Relaxed point defects in KNaNb2Te4 (P-3m1)

Each is one defect in a periodic cell, named by the atoms that it adds and removes. Nearby atoms may have rearranged, and its site needn't be the most stable one. Unless it was free, the lattice is the bulk crystal's, which may come from another functional.

K in place of one Nb atom (K8Na7Nb13Te28, charge -4), relaxed in r2SCAN+rVV10:
56
Lattice="7.646 6.6216 0 -1.9115 9.9324 0 0 0 16.7067" pbc="T T T"
K 3.792 6.679 0.004
K 1.985 9.891 0.011
K 5.725 10.025 0.021
K 3.766 13.207 0.004
K -1.906 9.932 0.248
Te 0.007 2.518 2.484
Te 5.461 5.359 2.509
Te 1.903 5.529 2.532
Te 0.245 8.673 2.497
Te 3.974 8.824 2.623
Te 1.829 12.023 2.614
Te 5.687 12.278 2.607
K 7.639 6.64 4.317
Nb 1.958 3.469 4.367
Nb 0.105 6.507 4.371
Nb 3.656 6.606 4.372
Nb 2.07 9.846 4.369
Nb 5.736 10.128 4.373
Nb 3.674 13.124 4.372
Te 3.963 8.822 6.133
Te 1.827 12.029 6.139
Te 5.695 12.271 6.148
Te 0.011 2.46 6.231
Te 5.508 5.386 6.204
Te 1.903 5.525 6.222
Te 0.204 8.701 6.224
Na 7.643 6.62 8.061
Na 3.819 6.635 8.338
Na 1.979 9.852 8.32
Na 5.764 10.033 8.309
Na 3.727 13.228 8.323
Na 1.932 3.315 8.362
Na -0.002 6.612 8.362
Te 5.78 7.736 10.507
Te 5.714 14.381 10.546
Te -0.021 4.42 10.598
Te 3.806 4.421 10.61
Te 1.933 7.698 10.604
Te -0.007 10.998 10.554
Te 3.824 11.033 10.564
Nb 1.874 3.248 12.34
Nb -0.063 6.637 12.342
Nb 7.625 6.643 12.342
Nb 3.943 6.676 12.343
Nb 1.919 9.927 12.337
Nb 5.722 9.883 12.341
Nb 3.852 13.244 12.337
Te -0.014 4.407 14.083
Te 3.816 4.424 14.067
Te 1.92 7.701 14.074
Te -0.004 11 14.123
Te 3.821 11.033 14.096
Te 5.714 14.377 14.132
Te 5.78 7.737 14.173
K 1.988 3.32 16.692
K -0.021 6.564 16.687

K in place of one Nb atom (K8Na7Nb13Te28, charge -1, atomic moments summing to 0.8 μB), relaxed in r2SCAN+rVV10:
56
Lattice="7.646 6.6216 0 -1.9115 9.9324 0 0 0 16.7067" pbc="T T T"
K 7.639 6.619 0.187
Te -0.004 2.534 2.484
Te 5.467 5.356 2.507
Te 1.904 5.527 2.541
Te 0.263 8.67 2.493
Te 3.981 8.804 2.641
Te 1.817 12.021 2.636
Te 5.676 12.291 2.616
K 0.006 0.027 4.31
Nb 1.918 3.457 4.378
Nb 0.1 6.536 4.377
Nb 3.695 6.554 4.38
Nb 2.045 9.816 4.379
Nb 5.766 10.136 4.376
Nb 3.657 13.169 4.378
Te 3.975 8.804 6.128
Te 1.816 12.03 6.132
Te -0.006 2.471 6.237
Te 5.528 5.387 6.213
Te 1.9 5.527 6.229
Te 0.207 8.703 6.229
Te 5.684 12.28 6.151
Na 0.001 0.002 8.134
Na 1.923 3.312 8.386
Na -0.006 6.611 8.391
Na 3.827 6.633 8.376
Na 1.977 9.868 8.356
Na 5.754 10.017 8.371
Na 3.738 13.225 8.358
Te 0.01 4.422 10.59
Te 3.816 4.415 10.586
Te 1.922 7.72 10.587
Te 5.756 7.725 10.565
Te -0.004 11.023 10.562
Te 3.825 11.038 10.578
Te 5.734 14.358 10.565
Nb 1.912 3.287 12.336
Nb -0.009 6.628 12.337
Nb 3.844 6.626 12.335
Nb -1.907 9.927 12.336
Nb 1.9 9.93 12.329
Nb 5.742 9.921 12.329
Nb 3.829 13.252 12.328
Te 0.009 4.41 14.076
Te 3.828 4.421 14.075
Te 1.915 7.726 14.076
Te 5.754 7.731 14.099
Te 0 11.021 14.102
Te 3.825 11.037 14.062
Te 5.729 14.354 14.1
K 1.98 3.315 16.672
K -0.023 6.56 16.667
K 3.79 6.672 16.678
K 1.986 9.907 16.685
K 5.712 10.01 16.677
K 3.762 13.188 16.683

K in place of one Nb atom (K8Na7Nb13Te28, charge -3, atomic moments summing to 0.8 μB), relaxed in r2SCAN+rVV10:
56
Lattice="7.646 6.6216 0 -1.9115 9.9324 0 0 0 16.7067" pbc="T T T"
K 1.995 3.323 0.01
K -0.027 6.55 0.004
K 3.783 6.685 0.021
K 1.985 9.905 0.026
K 5.718 10.012 0.013
K 3.768 13.195 0.022
K 5.728 16.546 0.222
Te 0.005 2.514 2.473
Te 5.467 5.362 2.513
Te 1.904 5.527 2.543
Te 0.248 8.675 2.488
Te 3.972 8.826 2.629
Te 1.822 12.015 2.618
Te 5.676 12.28 2.612
K 0.006 0.021 4.312
Nb 1.953 3.461 4.37
Nb 0.102 6.51 4.372
Nb 3.667 6.605 4.373
Nb 2.064 9.841 4.375
Nb 5.745 10.131 4.373
Nb 3.66 13.126 4.374
Te 3.967 8.825 6.132
Te 1.822 12.025 6.142
Te 0.005 2.454 6.236
Te 5.517 5.39 6.2
Te 1.904 5.525 6.215
Te 0.2 8.703 6.233
Te 5.686 12.27 6.15
Na 7.64 6.618 8.064
Na 1.93 3.318 8.339
Na -0.001 6.606 8.344
Na 3.82 6.642 8.324
Na 1.979 9.865 8.31
Na 5.762 10.021 8.319
Na 3.733 13.224 8.31
Te 0.006 4.42 10.592
Te 3.817 4.418 10.587
Te 1.923 7.721 10.588
Te 5.756 7.723 10.562
Te -0.006 11.022 10.559
Te 3.825 11.038 10.578
Te 5.732 14.361 10.562
Nb 1.911 3.283 12.342
Nb -0.013 6.629 12.342
Nb 3.846 6.631 12.342
Nb -1.906 9.93 12.341
Nb 1.897 9.933 12.336
Nb 5.74 9.914 12.338
Nb 3.833 13.252 12.336
Te 0.007 4.408 14.086
Te 3.829 4.421 14.085
Te 1.911 7.726 14.086
Te 5.758 7.723 14.117
Te -0.006 11.019 14.118
Te 3.824 11.037 14.077
Te 5.73 14.36 14.114

K in place of one Te atom (K8Na7Nb14Te27, charge +1), loosely relaxed in r2SCAN+rVV10:
56
Lattice="7.646 6.6216 0 -1.9115 9.9324 0 0 0 16.7067" pbc="T T T"
Te -0.01 2.21 2.494
Te 1.921 5.513 2.598
Te 5.748 5.495 2.599
Te -0.013 8.822 2.59
Te 3.806 8.838 2.586
Te 5.721 12.135 2.601
Te 1.912 12.161 2.608
Nb -0.002 0.097 4.258
Nb 1.825 3.265 4.269
Nb 5.786 9.88 4.256
Nb -0.007 6.62 4.36
Nb 3.856 6.633 4.354
Nb 1.893 9.949 4.362
Nb 3.818 13.242 4.386
Te 1.89 5.459 6.097
Te 5.797 5.588 6.11
Te 3.893 8.843 6.107
Te -0.053 8.895 6.099
Te 5.773 12.037 6.108
Te 1.796 12.149 6.116
K -0.019 2.213 7.029
Na 0.031 6.601 8.305
Na 3.826 6.651 8.311
Na 1.882 9.912 8.311
Na 3.823 13.239 8.276
Na 2.241 3.506 8.522
Na 5.402 10.125 8.53
Na 5.736 16.172 8.52
Te 0.009 4.392 10.51
Te 1.917 7.724 10.539
Te 5.755 7.739 10.511
Te -0.017 11.04 10.513
Te 3.91 4.46 10.611
Te 3.744 11.083 10.614
Te 5.742 14.25 10.606
Nb 1.922 3.311 12.289
Nb 0.036 6.586 12.309
Nb 3.839 6.659 12.311
Nb -1.908 9.912 12.289
Nb 1.869 9.914 12.312
Nb 5.726 9.93 12.292
Nb 3.831 13.24 12.372
Te 0.007 4.392 14.042
Te 5.759 7.733 14.045
Te -0.016 11.046 14.044
Te 3.817 4.442 14.072
Te 1.919 7.723 14.07
Te 3.804 11.008 14.074
Te 5.778 14.338 14.074
K 1.928 3.316 16.662
K 0.015 6.591 16.679
K 3.845 6.637 16.677
K 1.878 9.94 16.677
K 5.719 9.943 16.66
K 3.826 13.239 16.66
K 5.731 16.533 16.662

K in place of one Te atom (K8Na7Nb14Te27, charge -1), loosely relaxed in r2SCAN+rVV10:
56
Lattice="7.646 6.6216 0 -1.9115 9.9324 0 0 0 16.7067" pbc="T T T"
K 0.001 0.001 0.022
K 1.903 3.297 0.018
K 0.031 6.589 0.001
K 3.82 6.601 0.031
K 5.711 9.947 0.018
Te -0.055 2.228 2.566
Te 1.89 5.46 2.629
Te 5.766 5.541 2.624
Te 0.032 8.805 2.559
Te 3.781 8.8 2.56
Te 1.963 12.147 2.555
Te 5.714 12.206 2.555
Nb 5.649 9.998 4.214
Nb 1.921 3.135 4.267
Nb -1.761 10.001 4.268
Nb 1.918 9.95 4.337
Nb -0.037 6.643 4.353
Nb 3.819 6.625 4.352
Nb 3.826 13.236 4.368
Te 1.873 5.39 6.073
Te 5.834 5.605 6.088
Te 3.885 8.845 6.095
Te 0.021 8.891 6.126
Te 1.856 12.114 6.138
Te 5.748 12.072 6.116
K -0.145 2.286 6.823
Na 3.814 6.624 8.232
Na 3.828 13.267 8.245
Na 0.041 6.59 8.26
Na 1.909 9.918 8.307
Na 2.208 3.437 8.469
Na 5.385 10.136 8.492
Na 5.775 16.229 8.464
Te -0.001 4.388 10.514
Te 1.919 7.715 10.547
Te 5.745 7.732 10.515
Te -0.011 11.033 10.538
Te 3.884 4.448 10.605
Te 3.752 11.083 10.628
Te 5.741 14.276 10.606
Nb 1.913 3.309 12.308
Nb 0.03 6.587 12.321
Nb 3.834 6.648 12.326
Nb 1.878 9.913 12.332
Nb 5.726 9.923 12.31
Nb 5.735 16.546 12.313
Nb 3.826 13.249 12.379
Te -0.002 4.393 14.064
Te 3.806 4.435 14.09
Te 1.918 7.718 14.086
Te 5.745 7.727 14.075
Te -0.013 11.044 14.07
Te 3.811 11.019 14.094
Te 5.774 14.347 14.09
K 1.896 9.937 16.689
K 3.826 13.288 16.686

Na in place of one Nb atom (K7Na8Nb13Te28, charge -2), relaxed in r2SCAN+rVV10:
56
Lattice="7.646 6.6216 0 -1.9115 9.9324 0 0 0 16.7067" pbc="T T T"
K 1.941 3.295 0.014
K 3.823 6.638 0.019
K 1.96 9.879 0.04
K 5.749 9.985 0.015
K 3.76 13.21 0.031
K 5.731 16.533 0.221
Te 1.909 5.518 2.538
Te -0.014 2.389 2.568
Te 5.558 5.397 2.609
Te 0.156 8.717 2.588
Te 3.953 8.811 2.616
Te 1.829 12.037 2.624
Te 5.707 12.246 2.594
Na 0.002 0.009 4.331
Nb 1.936 3.451 4.374
Nb 0.089 6.48 4.377
Nb 3.663 6.614 4.377
Nb 2.079 9.855 4.378
Nb 5.703 10.116 4.377
Nb 3.714 13.088 4.378
Te 5.591 5.419 6.12
Te 1.827 12.044 6.141
Te -0.012 2.348 6.16
Te 1.908 5.515 6.227
Te 0.126 8.734 6.152
Te 3.948 8.812 6.153
Te 5.714 12.239 6.174
Na 5.724 16.528 8.098
Na 1.884 3.283 8.332
Na 3.854 6.606 8.327
Na 1.943 9.855 8.301
Na 5.799 9.985 8.323
Na 3.74 13.248 8.301
Na 0.011 6.644 8.351
Te 0.012 4.414 10.592
Te 3.816 4.403 10.583
Te 1.929 7.718 10.587
Te 5.76 7.715 10.57
Te -0.006 11.011 10.565
Te 3.826 11.029 10.571
Te 5.732 14.35 10.569
Nb 1.914 3.276 12.343
Nb -0.004 6.622 12.341
Nb 3.845 6.615 12.34
Nb -1.906 9.917 12.343
Nb 1.904 9.927 12.339
Nb 5.739 9.916 12.336
Nb 3.825 13.236 12.336
Te 0.009 4.405 14.086
Te 3.826 4.41 14.088
Te 1.923 7.718 14.087
Te 5.757 7.72 14.108
Te -0.005 11.009 14.117
Te 3.827 11.028 14.086
Te 5.728 14.344 14.107
K -0.01 6.596 16.704

Na in place of one Nb atom (K7Na8Nb13Te28, charge -4), relaxed in r2SCAN+rVV10:
56
Lattice="7.646 6.6216 0 -1.9115 9.9324 0 0 0 16.7067" pbc="T T T"
K 1.95 3.305 0.007
K 3.826 6.655 0.017
K 1.963 9.884 0.04
K 5.753 10.002 0.043
K 3.77 13.231 0.034
K -1.906 9.933 0.217
Te 1.905 5.534 2.523
Te 0.007 2.388 2.562
Te 5.57 5.425 2.577
Te 0.141 8.743 2.566
Te 3.943 8.821 2.615
Te 1.84 12.051 2.616
Te 5.705 12.245 2.604
Na 7.636 6.631 4.337
Nb 1.955 3.474 4.366
Nb 0.099 6.515 4.367
Nb 3.66 6.611 4.37
Nb 2.056 9.865 4.369
Nb 5.723 10.093 4.372
Nb 3.71 13.135 4.37
Te 5.596 5.44 6.147
Te 3.934 8.82 6.139
Te 1.84 12.056 6.135
Te 5.711 12.243 6.147
Te 0.011 2.351 6.16
Te 1.902 5.531 6.225
Te 0.115 8.753 6.163
Na 7.645 6.62 8.111
Na 1.892 3.301 8.331
Na 3.844 6.614 8.322
Na -0.003 6.651 8.337
Na 1.947 9.851 8.289
Na 5.79 10 8.281
Na 3.74 13.253 8.291
Te 5.772 7.737 10.521
Te -0.02 4.423 10.59
Te 3.805 4.412 10.598
Te 1.932 7.705 10.596
Te -0.001 11.002 10.555
Te 3.825 11.031 10.551
Te 5.712 14.373 10.552
Nb 1.878 3.255 12.339
Nb -0.051 6.636 12.34
Nb 7.632 6.641 12.341
Nb 3.922 6.66 12.341
Nb 1.928 9.93 12.339
Nb 5.72 9.901 12.342
Nb 3.84 13.232 12.336
Te -0.011 4.413 14.089
Te 3.813 4.416 14.076
Te 1.923 7.705 14.08
Te 0 11.003 14.122
Te 3.822 11.034 14.111
Te 5.711 14.37 14.124
Te 5.773 7.738 14.158
K -0.019 6.609 16.703

Na in place of one Nb atom (K7Na8Nb13Te28, charge -1, atomic moments summing to 0.8 μB), relaxed in r2SCAN+rVV10:
56
Lattice="7.646 6.6216 0 -1.9115 9.9324 0 0 0 16.7067" pbc="T T T"
K 1.96 9.884 0.007
K 3.766 13.205 0.005
K 5.727 16.542 0.16
Te 1.908 5.521 2.537
Te -0.006 2.387 2.561
Te 5.577 5.412 2.58
Te 0.141 8.73 2.565
Te 3.944 8.797 2.633
Te 1.835 12.04 2.635
Te 5.698 12.246 2.616
Na 0.004 0.01 4.338
Nb 1.918 3.445 4.377
Nb 0.095 6.532 4.378
Nb 3.7 6.554 4.379
Nb 2.022 9.826 4.38
Nb 5.751 10.088 4.379
Nb 3.695 13.163 4.38
Te 3.939 8.796 6.137
Te 1.833 12.045 6.131
Te -0.004 2.352 6.176
Te 5.608 5.43 6.156
Te 1.908 5.52 6.23
Te 0.115 8.746 6.176
Te 5.705 12.24 6.152
Na 5.729 16.544 8.17
Na 1.944 9.856 8.337
Na 5.778 9.983 8.345
Na 3.752 13.237 8.333
Na 1.893 3.288 8.367
Na 0.006 6.638 8.373
Na 3.854 6.604 8.366
Te 0.008 4.416 10.588
Te 3.819 4.398 10.583
Te 1.927 7.711 10.587
Te 5.756 7.718 10.571
Te 0 11.013 10.568
Te 3.828 11.026 10.571
Te 5.734 14.345 10.568
Nb 1.911 3.28 12.338
Nb -0.005 6.619 12.339
Nb 3.843 6.61 12.337
Nb -1.906 9.917 12.339
Nb 1.91 9.92 12.333
Nb 5.741 9.916 12.333
Nb 3.828 13.234 12.332
Te 0.008 4.406 14.083
Te 3.827 4.404 14.082
Te 1.922 7.714 14.083
Te 5.754 7.72 14.1
Te 0.005 11.01 14.102
Te 3.828 11.026 14.079
Te 5.728 14.343 14.101
K 1.943 3.292 16.69
K -0.019 6.592 16.684
K 3.82 6.636 16.693
K 5.739 9.981 16.703

Na in place of one Nb atom (K7Na8Nb13Te28, charge -3, atomic moments summing to 0.8 μB), loosely relaxed in r2SCAN+rVV10:
56
Lattice="7.646 6.6216 0 -1.9115 9.9324 0 0 0 16.7067" pbc="T T T"
K 1.954 3.296 0.029
K -0.02 6.588 0.02
K 3.82 6.647 0.034
K 5.749 9.983 0.042
K 3.77 13.208 0.05
K 1.959 9.881 0.055
K 5.729 16.535 0.223
Te 1.909 5.519 2.536
Te 0.004 2.375 2.561
Te 5.572 5.41 2.588
Te 0.141 8.729 2.569
Te 3.94 8.815 2.62
Te 1.838 12.033 2.621
Te 5.697 12.239 2.612
Na 0 0.005 4.331
Nb 1.955 3.454 4.371
Nb 0.101 6.503 4.373
Nb 3.668 6.605 4.373
Nb 2.052 9.851 4.378
Nb 5.722 10.085 4.376
Nb 3.699 13.123 4.377
Te 5.6 5.432 6.14
Te 3.936 8.811 6.145
Te 1.835 12.041 6.141
Te 0.005 2.337 6.165
Te 1.908 5.519 6.22
Te 0.111 8.745 6.168
Te 5.705 12.234 6.151
Na 5.724 16.535 8.1
Na 1.893 3.294 8.318
Na 0.004 6.635 8.325
Na 3.845 6.606 8.317
Na 1.945 9.853 8.285
Na 5.789 9.988 8.293
Na 3.742 13.244 8.283
Te 0.005 4.412 10.589
Te 3.818 4.401 10.585
Te 1.924 7.715 10.586
Te 5.757 7.716 10.566
Te -0.002 11.012 10.564
Te 3.826 11.028 10.57
Te 5.732 14.346 10.567
Nb 1.91 3.276 12.344
Nb -0.007 6.618 12.344
Nb 3.846 6.617 12.342
Nb -1.904 9.917 12.343
Nb 1.908 9.924 12.341
Nb 5.738 9.912 12.34
Nb 3.829 13.233 12.339
Te 0.006 4.403 14.093
Te 3.826 4.408 14.092
Te 1.919 7.714 14.092
Te 5.758 7.717 14.114
Te -0.002 11.01 14.117
Te 3.828 11.025 14.095
Te 5.729 14.343 14.111

Na in place of one Te atom (K7Na8Nb14Te27, charge +1), relaxed in r2SCAN+rVV10:
56
Lattice="7.646 6.6216 0 -1.9115 9.9324 0 0 0 16.7067" pbc="T T T"
Te -0.015 2.217 2.556
Te 1.919 5.519 2.624
Te 5.743 5.507 2.619
Te -0.012 8.833 2.612
Te 3.805 8.846 2.607
Te 5.723 12.149 2.621
Te 1.909 12.171 2.628
Nb -0.005 0.077 4.298
Nb 1.844 3.282 4.312
Nb 5.76 9.907 4.297
Nb -0.006 6.631 4.384
Nb 3.855 6.642 4.379
Nb 1.895 9.959 4.383
Nb 3.817 13.252 4.405
Te 1.889 5.479 6.121
Te 5.787 5.585 6.136
Te 3.881 8.847 6.131
Te -0.042 8.898 6.122
Te 5.768 12.065 6.132
Te 1.809 12.155 6.139
Na -0.012 2.228 6.619
Na 0.02 6.614 8.332
Na 3.824 6.646 8.333
Na 1.888 9.931 8.339
Na 3.828 13.25 8.31
Na 2.121 3.451 8.5
Na 5.509 10.063 8.501
Na 5.739 16.319 8.495
Te 0.004 4.41 10.542
Te 5.754 7.75 10.541
Te -0.01 11.057 10.546
Te 3.88 4.458 10.598
Te 1.917 7.738 10.554
Te 3.774 11.082 10.602
Te 5.741 14.303 10.596
Nb 1.919 3.326 12.308
Nb 0.022 6.612 12.319
Nb 3.836 6.658 12.318
Nb -1.908 9.933 12.31
Nb 1.885 9.932 12.321
Nb 5.729 9.942 12.31
Nb 3.83 13.256 12.358
Te 0.004 4.414 14.062
Te 3.822 4.449 14.079
Te 1.92 7.737 14.076
Te 5.751 7.743 14.064
Te 3.812 11.034 14.078
Te -0.007 11.058 14.063
Te 5.764 14.355 14.081
K 1.918 3.326 16.681
K 0.011 6.613 16.687
K 3.838 6.642 16.686
K 7.643 6.622 16.68
K 1.888 9.952 16.685
K 5.724 9.951 16.679
K 3.824 13.253 16.674

Na in place of one Te atom (K7Na8Nb14Te27, charge -1, atomic moments summing to 1.8 μB), relaxed in r2SCAN+rVV10:
56
Lattice="7.646 6.6216 0 -1.9115 9.9324 0 0 0 16.7067" pbc="T T T"
K 1.887 3.293 0.076
K 7.639 6.64 0.07
K 5.758 9.922 0.07
Te 5.675 5.485 2.584
Te 1.9 5.564 2.584
Te 0.038 8.811 2.577
Te 3.776 8.799 2.576
Te 1.965 12.104 2.578
Te 5.741 12.203 2.576
Te -0.013 2.192 2.74
Nb 2.022 3.365 4.28
Nb 5.614 10.004 4.283
Nb 5.724 16.423 4.294
Nb 3.803 6.623 4.375
Nb -0.003 6.654 4.376
Nb 1.923 9.923 4.376
Nb 3.828 13.233 4.368
Te 1.879 5.485 6.133
Te 5.739 5.532 6.139
Te 3.864 8.824 6.141
Te -0.016 8.872 6.147
Te 1.872 12.134 6.136
Te 5.754 12.109 6.141
Na 0.01 2.228 6.278
Na 0.009 6.622 8.301
Na 3.812 6.622 8.295
Na 1.91 9.924 8.305
Na 3.824 13.235 8.283
Na 2.04 3.38 8.404
Na 5.61 10.006 8.4
Na 5.719 16.416 8.389
Te 0.005 4.413 10.557
Te 3.848 4.422 10.584
Te 1.917 7.722 10.572
Te 5.734 7.723 10.558
Te 0.004 11.031 10.559
Te 3.807 11.045 10.588
Te 5.738 14.324 10.583
Nb 1.909 3.302 12.321
Nb 0.005 6.607 12.335
Nb 3.83 6.619 12.337
Nb -1.91 9.932 12.321
Nb 1.904 9.926 12.336
Nb 5.742 9.923 12.321
Nb 3.827 13.236 12.348
Te 0.005 4.401 14.084
Te 3.814 4.407 14.091
Te 1.916 7.723 14.082
Te 5.747 7.728 14.086
Te -0.005 11.04 14.086
Te 3.836 11.019 14.09
Te 5.743 14.357 14.088
K 0.007 6.626 16.698
K 3.821 6.62 16.702
K 1.909 9.926 16.7
K 3.826 13.243 16.699

Nb in place of one K atom (K6Na7Nb15Te28, charge -2, atomic moments summing to 2.9 μB), loosely relaxed in r2SCAN+rVV10:
56
Lattice="7.646 6.6216 0 -1.9115 9.9324 0 0 0 16.7067" pbc="T T T"
K 1.821 3.224 0.015
K 3.945 6.59 0.009
K -0.024 6.739 0.019
K 1.808 9.926 0.009
K 5.787 9.856 0.013
K 3.87 13.336 0.005
Te -0.007 2.164 2.639
Te 1.914 5.52 2.613
Te 5.78 5.539 2.634
Te 3.809 8.831 2.628
Te -0.035 8.858 2.642
Te 5.741 12.129 2.628
Te 1.92 12.156 2.627
Nb -0.001 0.005 4.423
Nb 1.901 3.313 4.379
Nb 0.004 6.637 4.382
Nb 3.838 6.618 4.379
Nb 1.902 9.942 4.386
Nb 5.74 9.928 4.385
Nb 3.835 13.262 4.383
Te 1.915 5.519 6.135
Te 3.819 8.825 6.141
Te 5.738 12.139 6.144
Te 1.916 12.151 6.141
Te -0.002 2.223 6.166
Te 5.727 5.512 6.167
Te 0.011 8.828 6.164
Na 0.001 0.003 8.362
Na 1.906 3.302 8.369
Na -0.013 6.632 8.364
Na 3.836 6.623 8.368
Na 1.907 9.944 8.371
Na 5.723 9.915 8.376
Na 3.844 13.242 8.381
Te -0.016 4.428 10.535
Te 3.81 4.4 10.545
Te 1.922 7.715 10.529
Te 5.755 7.705 10.585
Te -0.017 11.02 10.583
Te 3.82 11.031 10.564
Te 5.736 14.376 10.583
Nb 1.873 3.327 12.304
Nb 0.039 6.625 12.306
Nb 3.799 6.597 12.307
Nb 1.921 9.883 12.314
Nb 5.751 9.947 12.318
Nb 3.797 13.24 12.313
Nb -1.899 9.939 12.41
Te -0.001 4.436 14.086
Te 3.797 4.398 14.072
Te 1.928 7.708 14.097
Te 5.672 7.765 14.107
Te 3.82 11.036 14.076
Te 0.059 11.072 14.086
Te 5.752 14.271 14.106
Nb 0.001 0.007 15.759

Nb in place of one K atom (K6Na7Nb15Te28, charge -1, atomic moments summing to 3.7 μB), loosely relaxed in r2SCAN+rVV10:
56
Lattice="7.646 6.6216 0 -1.9115 9.9324 0 0 0 16.7067" pbc="T T T"
K 1.832 3.232 0.03
K 3.933 6.597 0.023
K -0.024 6.725 0.029
K 1.814 9.925 0.024
K 5.784 9.858 0.027
K 3.866 13.329 0.027
Te -0.007 2.161 2.639
Te 1.911 5.52 2.615
Te 5.782 5.544 2.635
Te 3.807 8.831 2.631
Te -0.04 8.86 2.64
Te 5.74 12.129 2.632
Te 1.918 12.153 2.629
Nb 0.002 0.006 4.424
Nb 1.901 3.313 4.378
Nb 0.004 6.64 4.379
Nb 3.835 6.618 4.377
Nb 1.899 9.94 4.385
Nb 5.74 9.927 4.385
Nb 3.831 13.264 4.381
Te 1.911 5.52 6.132
Te 3.816 8.825 6.136
Te 1.912 12.148 6.137
Te 5.736 12.141 6.137
Te -0.001 2.222 6.162
Te 5.724 5.516 6.161
Te 0.009 8.826 6.162
Na 0 0 8.348
Na -0.007 6.622 8.349
Na 5.726 9.927 8.349
Na 1.915 3.308 8.35
Na 3.827 6.627 8.351
Na 1.911 9.94 8.351
Na 3.832 13.242 8.353
Te -0.006 4.42 10.547
Te 3.821 4.407 10.548
Te 1.919 7.72 10.546
Te 5.752 7.72 10.586
Te -0.011 11.022 10.586
Te 3.824 11.034 10.562
Te 5.734 14.363 10.586
Nb 1.898 3.325 12.31
Nb 0.024 6.615 12.312
Nb 3.812 6.601 12.312
Nb 1.922 9.901 12.32
Nb 5.745 9.95 12.321
Nb 3.799 13.236 12.32
Nb -1.911 9.927 12.386
Te 0.006 4.429 14.084
Te 3.807 4.407 14.081
Te 1.924 7.71 14.088
Te 5.69 7.754 14.088
Te 3.824 11.035 14.087
Te 0.046 11.064 14.088
Te 5.741 14.287 14.092
Nb 7.641 6.619 15.809

Nb in place of one K atom (K6Na7Nb15Te28, charge +1, atomic moments summing to 0.8 μB), loosely relaxed in r2SCAN+rVV10:
56
Lattice="7.646 6.6216 0 -1.9115 9.9324 0 0 0 16.7067" pbc="T T T"
K 1.891 3.284 0.047
K -0.012 6.66 0.037
K 1.882 9.939 0.043
K 5.738 9.9 0.042
K 3.845 13.282 0.047
K 3.862 6.604 0.056
Te -0.011 2.132 2.561
Te 1.905 5.516 2.597
Te 5.788 5.549 2.575
Te 3.8 8.825 2.606
Te -0.066 8.87 2.562
Te 5.737 12.123 2.603
Te 1.921 12.153 2.603
Nb 1.89 3.296 4.327
Nb -0.011 6.648 4.328
Nb 3.84 6.613 4.334
Nb 1.879 9.941 4.332
Nb 5.742 9.912 4.334
Nb 3.837 13.27 4.337
Nb 7.641 6.626 4.372
Te -0.006 2.21 6.114
Te 1.903 5.514 6.081
Te 5.727 5.516 6.121
Te -0.004 8.827 6.113
Te 3.805 8.825 6.089
Te 1.907 12.147 6.091
Te 5.736 12.132 6.093
Na 0.001 -0.001 8.326
Na 1.904 3.31 8.316
Na -0.001 6.62 8.321
Na 3.815 6.626 8.317
Na 1.912 9.939 8.323
Na 5.725 9.926 8.319
Na 3.835 13.236 8.321
Te -0.007 4.42 10.614
Te 3.82 4.407 10.589
Te 1.916 7.72 10.61
Te 5.745 7.724 10.619
Te 0.003 11.035 10.616
Te 3.835 11.033 10.615
Te 5.739 14.356 10.626
Nb 1.911 3.32 12.372
Nb 0.007 6.62 12.387
Nb 3.834 6.591 12.364
Nb -1.904 9.935 12.407
Nb 1.92 9.919 12.373
Nb 5.749 9.923 12.39
Nb 3.801 13.259 12.368
Te 0.006 4.416 14.129
Te 3.82 4.416 14.125
Te 1.934 7.719 14.119
Te 3.827 11.048 14.119
Te 0.024 11.051 14.116
Te 5.724 14.359 14.147
Te 5.74 7.704 14.151
Nb -1.869 9.965 15.885

Nb in place of one Na atom (K7Na6Nb15Te28, charge +1, atomic moments summing to 0.8 μB), relaxed in r2SCAN+rVV10:
56
Lattice="7.646 6.6216 0 -1.9115 9.9324 0 0 0 16.7067" pbc="T T T"
K 1.901 3.308 0.001
K 3.824 6.614 0.004
Te -0.007 2.197 2.694
Te 1.905 5.516 2.704
Te 5.744 5.523 2.691
Te -0.009 8.839 2.693
Te 3.809 8.833 2.691
Te 5.735 12.135 2.694
Te 1.918 12.151 2.682
Nb 0.002 0.004 4.468
Nb 1.911 3.28 4.453
Nb -0.018 6.65 4.461
Nb 3.846 6.63 4.451
Nb 5.734 9.915 4.456
Nb 1.886 9.958 4.452
Nb 3.836 13.265 4.457
Te 1.91 5.512 6.178
Te 3.802 8.832 6.191
Te 1.919 12.148 6.199
Te 5.734 12.128 6.199
Te -0.008 2.154 6.27
Te 5.768 5.545 6.259
Te -0.034 8.864 6.267
Na 1.911 3.309 8.34
Na 0.017 6.622 8.34
Na 3.807 6.609 8.337
Na 1.929 9.936 8.358
Na 5.718 9.927 8.352
Na 3.82 13.24 8.354
Nb 5.734 16.552 8.353
Te 5.768 7.688 10.429
Te -0.035 11.004 10.437
Te 5.743 14.395 10.425
Te -0.001 4.422 10.497
Te 3.814 4.401 10.498
Te 1.932 7.717 10.505
Te 3.825 11.038 10.52
Nb 1.898 3.285 12.239
Nb 0 6.634 12.241
Nb 3.849 6.592 12.244
Nb 1.887 9.919 12.245
Nb 5.751 9.901 12.236
Nb 3.822 13.271 12.243
Nb 5.731 16.546 12.228
Te 0 4.414 14.003
Te 3.815 4.399 14.014
Te 1.925 7.716 14.005
Te 5.743 7.712 14.004
Te -0.011 11.027 14.005
Te 3.828 11.035 13.992
Te 5.742 14.354 14.003
K 0.004 6.623 16.704
K -1.912 9.93 16.702
K 1.91 9.936 16.693
K 5.729 9.927 16.701
K 3.833 13.243 16.696
